Relaxed crystal structures

SiSe (Pmma), relaxed in r2SCAN+rVV10:
{"group": "Pmma", "cell": {"a": 3.97, "b": 3.491, "c": 7.649}, "sites": [["Si", "2e", 0.25, 0, 0.0843], ["Se", "2f", 0.25, 0.5, 0.2795]]}

Hf3Se5 (P31m), relaxed in r2SCAN+rVV10:
{"group": "P31m", "cell": {"a": 6.321, "c": 6.268}, "sites": [["Hf", "3c", 0.3479, 0, 0], ["Se", "2b", "1/3", "2/3", 0.266], ["Se", "3c", 0.6706, 0, 0.7489]]}

HfSe2 (P-3m1), relaxed in optB88-vdW:
{"group": "P-3m1", "cell": {"a": 3.763, "c": 6.23}, "sites": [["Hf", "1a", 0, 0, 0], ["Se", "2d", "1/3", "2/3", 0.2535]]}
